Relaxed structures from a DFT study of N2 adsorbed on bare α-quartz SiO2(0001), closed by siloxane bridges

They can include metastable forms and reference structures, such as a clean host or a free molecule. Learned potentials proposed many of the starting structures, and made any amorphous part.

A slab (H14N2O77Si35), relaxed in r2SCAN+rVV10 with the first 56 atoms held:
128
Lattice="12.8783 0 0 -6.4392 11.153 0 0 0 25" pbc="T T F"
O 4.898 0.035 5
H 0.004 0.703 5.009
O 0.299 1.628 5
H 8.283 2.296 5.009
O 8.578 3.221 5
H 3.683 3.89 5.009
O 3.978 4.815 5
H -0.916 5.483 5.009
O -0.621 6.408 5
H 7.363 7.076 5.009
O 7.658 8.001 5
H 2.764 8.669 5.009
O 3.058 9.595 5
H -1.836 10.263 5.009
H 6.634 0.006 5.192
H 2.035 1.599 5.192
H 10.314 3.192 5.192
H 5.714 4.786 5.192
H 1.115 6.379 5.192
H -3.485 7.972 5.192
H 4.794 9.565 5.192
O 7.541 0.274 5.441
O 2.942 1.867 5.441
O -1.658 3.46 5.441
O 6.621 5.053 5.441
O 2.022 6.647 5.441
O -2.578 8.24 5.441
O 5.701 9.833 5.441
Si 4.106 0.968 6.098
Si -0.493 2.562 6.098
Si 7.786 4.155 6.098
Si 3.187 5.748 6.098
Si -1.413 7.341 6.098
Si 6.866 8.935 6.098
Si 2.267 10.528 6.098
O 9.677 0.513 6.697
O 5.077 2.107 6.697
O 0.478 3.7 6.697
O 8.757 5.293 6.697
O 4.157 6.887 6.697
O -0.442 8.48 6.697
O -5.042 10.073 6.697
O -0.869 1.538 7.291
O 7.41 3.131 7.291
O 2.81 4.724 7.291
O -1.789 6.317 7.291
O 6.49 7.911 7.291
O 1.891 9.504 7.291
O -2.709 11.097 7.291
Si 10.744 0.739 7.89
Si 6.144 2.333 7.89
Si 1.545 3.926 7.89
Si -3.054 5.519 7.89
Si 5.224 7.113 7.89
Si 0.625 8.706 7.89
Si -3.974 10.299 7.89
O 6.543 0.88 8.457
O 1.945 2.474 8.457
O 10.224 4.066 8.456
O 5.624 5.66 8.457
O 1.025 7.253 8.455
O -3.575 8.846 8.457
O 4.706 10.44 8.457
O 10.152 1.573 9.133
O 5.554 3.168 9.134
O 0.955 4.761 9.134
O -3.644 6.354 9.134
O 4.634 7.948 9.134
O 0.035 9.541 9.134
O -4.564 11.134 9.134
Si 1.862 1.481 9.718
Si 10.14 3.074 9.717
Si 5.542 4.668 9.719
Si 0.942 6.262 9.717
Si -3.657 7.854 9.718
Si 4.622 9.448 9.718
Si 0.022 11.041 9.719
O 7.705 0.244 10.689
O 0.549 1.586 10.667
O 3.105 1.836 10.689
O 8.828 3.18 10.667
O -1.494 3.425 10.688
O 4.229 4.773 10.668
O 6.785 5.024 10.689
O -0.37 6.37 10.666
O 2.186 6.618 10.687
O 7.909 7.96 10.668
O -2.414 8.21 10.689
O 3.309 9.554 10.668
O 5.865 9.802 10.689
O -1.29 11.146 10.668
Si 7.831 0.319 12.304
Si 0.507 1.433 12.292
Si 3.232 1.911 12.304
Si 8.786 3.027 12.292
Si -1.367 3.504 12.302
Si 4.188 4.62 12.293
Si 6.911 5.099 12.304
Si -0.412 6.214 12.291
Si 2.312 6.693 12.302
Si 7.867 7.806 12.293
Si -2.287 8.285 12.304
Si 3.267 9.401 12.293
Si 5.992 9.877 12.304
Si -1.332 10.993 12.293
O 8.863 1.476 12.707
O 4.263 3.068 12.707
O -0.333 4.661 12.699
O 7.943 6.255 12.708
O 3.343 7.849 12.707
O -1.256 9.441 12.707
O -5.856 11.035 12.707
O 3.76 0.495 12.855
O 6.377 0.599 12.934
O -0.838 2.09 12.856
O 1.778 2.191 12.933
O 7.44 3.682 12.854
O 10.058 3.786 12.932
O 2.84 5.276 12.852
O 5.458 5.378 12.934
O -1.759 6.868 12.854
O 0.859 6.97 12.934
O 6.52 8.462 12.855
O -3.741 8.565 12.934
O 1.92 10.056 12.854
O 4.538 10.158 12.934
N 1.995 3.93 15.603
N 0.948 4.239 15.623

A slab (H14N2O77Si35), relaxed in r2SCAN+rVV10 with the first 56 atoms held:
128
Lattice="12.8783 0 0 -6.4392 11.153 0 0 0 25" pbc="T T F"
O 4.898 0.035 5
H 0.004 0.703 5.009
O 0.299 1.628 5
H 8.283 2.296 5.009
O 8.578 3.221 5
H 3.683 3.89 5.009
O 3.978 4.815 5
H -0.916 5.483 5.009
O -0.621 6.408 5
H 7.363 7.076 5.009
O 7.658 8.001 5
H 2.764 8.669 5.009
O 3.058 9.595 5
H -1.836 10.263 5.009
H 6.634 0.006 5.192
H 2.035 1.599 5.192
H 10.314 3.192 5.192
H 5.714 4.786 5.192
H 1.115 6.379 5.192
H -3.485 7.972 5.192
H 4.794 9.565 5.192
O 7.541 0.274 5.441
O 2.942 1.867 5.441
O -1.658 3.46 5.441
O 6.621 5.053 5.441
O 2.022 6.647 5.441
O -2.578 8.24 5.441
O 5.701 9.833 5.441
Si 4.106 0.968 6.098
Si -0.493 2.562 6.098
Si 7.786 4.155 6.098
Si 3.187 5.748 6.098
Si -1.413 7.341 6.098
Si 6.866 8.935 6.098
Si 2.267 10.528 6.098
O 9.677 0.513 6.697
O 5.077 2.107 6.697
O 0.478 3.7 6.697
O 8.757 5.293 6.697
O 4.157 6.887 6.697
O -0.442 8.48 6.697
O -5.042 10.073 6.697
O -0.869 1.538 7.291
O 7.41 3.131 7.291
O 2.81 4.724 7.291
O -1.789 6.317 7.291
O 6.49 7.911 7.291
O 1.891 9.504 7.291
O -2.709 11.097 7.291
Si 10.744 0.739 7.89
Si 6.144 2.333 7.89
Si 1.545 3.926 7.89
Si -3.054 5.519 7.89
Si 5.224 7.113 7.89
Si 0.625 8.706 7.89
Si -3.974 10.299 7.89
O 6.544 0.88 8.457
O 1.945 2.474 8.457
O 10.225 4.066 8.455
O 5.623 5.66 8.457
O 1.025 7.254 8.457
O -3.575 8.846 8.456
O 4.705 10.44 8.457
O 10.154 1.574 9.134
O 5.554 3.168 9.134
O 0.954 4.761 9.134
O -3.644 6.353 9.134
O 4.634 7.947 9.134
O 0.033 9.54 9.133
O -4.564 11.134 9.134
Si 1.862 1.481 9.719
Si 10.141 3.075 9.717
Si 5.541 4.668 9.718
Si 0.942 6.261 9.718
Si -3.657 7.854 9.718
Si 4.622 9.448 9.718
Si 0.021 11.04 9.718
O 7.704 0.24 10.688
O 0.55 1.586 10.668
O 3.105 1.837 10.689
O 8.829 3.183 10.666
O -1.494 3.431 10.687
O 4.229 4.773 10.668
O 6.785 5.024 10.689
O -0.37 6.367 10.668
O 2.185 6.615 10.689
O 7.909 7.959 10.668
O -2.414 8.21 10.689
O 3.309 9.553 10.667
O 5.865 9.802 10.689
O -1.291 11.147 10.668
Si 7.831 0.318 12.303
Si 0.508 1.433 12.294
Si 3.232 1.912 12.305
Si 8.786 3.027 12.291
Si -1.367 3.506 12.302
Si 4.187 4.62 12.293
Si 6.911 5.098 12.304
Si -0.413 6.214 12.293
Si 2.312 6.691 12.304
Si 7.867 7.806 12.293
Si -2.287 8.286 12.304
Si 3.266 9.399 12.291
Si 5.992 9.877 12.304
Si -1.332 10.994 12.293
O 8.865 1.475 12.699
O 4.263 3.068 12.708
O -0.337 4.662 12.707
O 7.943 6.255 12.707
O 3.343 7.848 12.707
O -1.256 9.442 12.707
O -5.856 11.034 12.708
O 3.76 0.496 12.855
O 6.378 0.599 12.933
O -0.84 2.089 12.852
O 1.778 2.192 12.934
O 7.44 3.681 12.853
O 10.057 3.783 12.934
O 2.84 5.275 12.855
O 5.458 5.378 12.934
O -1.759 6.869 12.854
O 0.858 6.971 12.934
O 6.519 8.461 12.854
O -3.741 8.565 12.934
O 1.922 10.056 12.856
O 4.537 10.157 12.932
N 11.193 0.734 15.609
N 10.123 0.955 15.622

A slab (H14N2O77Si35), relaxed in r2SCAN+rVV10 with the first 56 atoms held:
128
Lattice="12.8783 0 0 -6.4392 11.153 0 0 0 25" pbc="T T F"
O 4.898 0.035 5
H 0.004 0.703 5.009
O 0.299 1.628 5
H 8.283 2.296 5.009
O 8.578 3.221 5
H 3.683 3.89 5.009
O 3.978 4.815 5
H -0.916 5.483 5.009
O -0.621 6.408 5
H 7.363 7.076 5.009
O 7.658 8.001 5
H 2.764 8.669 5.009
O 3.058 9.595 5
H -1.836 10.263 5.009
H 6.634 0.006 5.192
H 2.035 1.599 5.192
H 10.314 3.192 5.192
H 5.714 4.786 5.192
H 1.115 6.379 5.192
H -3.485 7.972 5.192
H 4.794 9.565 5.192
O 7.541 0.274 5.441
O 2.942 1.867 5.441
O -1.658 3.46 5.441
O 6.621 5.053 5.441
O 2.022 6.647 5.441
O -2.578 8.24 5.441
O 5.701 9.833 5.441
Si 4.106 0.968 6.098
Si -0.493 2.562 6.098
Si 7.786 4.155 6.098
Si 3.187 5.748 6.098
Si -1.413 7.341 6.098
Si 6.866 8.935 6.098
Si 2.267 10.528 6.098
O 9.677 0.513 6.697
O 5.077 2.107 6.697
O 0.478 3.7 6.697
O 8.757 5.293 6.697
O 4.157 6.887 6.697
O -0.442 8.48 6.697
O -5.042 10.073 6.697
O -0.869 1.538 7.291
O 7.41 3.131 7.291
O 2.81 4.724 7.291
O -1.789 6.317 7.291
O 6.49 7.911 7.291
O 1.891 9.504 7.291
O -2.709 11.097 7.291
Si 10.744 0.739 7.89
Si 6.144 2.333 7.89
Si 1.545 3.926 7.89
Si -3.054 5.519 7.89
Si 5.224 7.113 7.89
Si 0.625 8.706 7.89
Si -3.974 10.299 7.89
O 6.544 0.881 8.457
O 1.945 2.474 8.457
O 10.225 4.066 8.455
O 5.624 5.66 8.457
O 1.026 7.254 8.457
O -3.575 8.846 8.457
O 4.705 10.44 8.457
O 10.154 1.574 9.134
O 5.554 3.168 9.134
O 0.954 4.761 9.134
O -3.644 6.354 9.134
O 4.634 7.948 9.134
O 0.033 9.54 9.133
O -4.564 11.134 9.134
Si 1.862 1.481 9.719
Si 10.141 3.075 9.717
Si 5.541 4.668 9.719
Si 0.942 6.261 9.718
Si -3.657 7.854 9.719
Si 4.622 9.448 9.719
Si 0.021 11.04 9.718
O 7.704 0.239 10.688
O 0.55 1.586 10.668
O 3.105 1.837 10.69
O 8.829 3.183 10.666
O -1.494 3.431 10.687
O 4.229 4.773 10.669
O 6.785 5.024 10.689
O -0.37 6.367 10.668
O 2.186 6.616 10.689
O 7.909 7.959 10.668
O -2.414 8.21 10.689
O 3.309 9.553 10.668
O 5.865 9.802 10.69
O -1.291 11.147 10.668
Si 7.832 0.318 12.303
Si 0.508 1.433 12.294
Si 3.232 1.912 12.305
Si 8.787 3.027 12.291
Si -1.367 3.506 12.302
Si 4.187 4.62 12.294
Si 6.911 5.098 12.304
Si -0.413 6.214 12.293
Si 2.312 6.691 12.304
Si 7.867 7.806 12.293
Si -2.288 8.286 12.304
Si 3.267 9.399 12.292
Si 5.992 9.877 12.305
Si -1.332 10.994 12.293
O 8.866 1.474 12.699
O 4.263 3.069 12.708
O -0.336 4.663 12.707
O 7.943 6.254 12.708
O 3.343 7.848 12.707
O -1.256 9.442 12.707
O -5.856 11.035 12.709
O 3.76 0.496 12.855
O 6.378 0.599 12.933
O -0.84 2.09 12.852
O 1.778 2.192 12.935
O 7.44 3.681 12.854
O 10.058 3.783 12.934
O 2.84 5.275 12.855
O 5.458 5.378 12.935
O -1.759 6.87 12.854
O 0.858 6.972 12.934
O 6.52 8.461 12.855
O -3.742 8.565 12.934
O 1.922 10.056 12.857
O 4.537 10.157 12.934
N 11.208 0.768 15.606
N 10.155 1.06 15.626
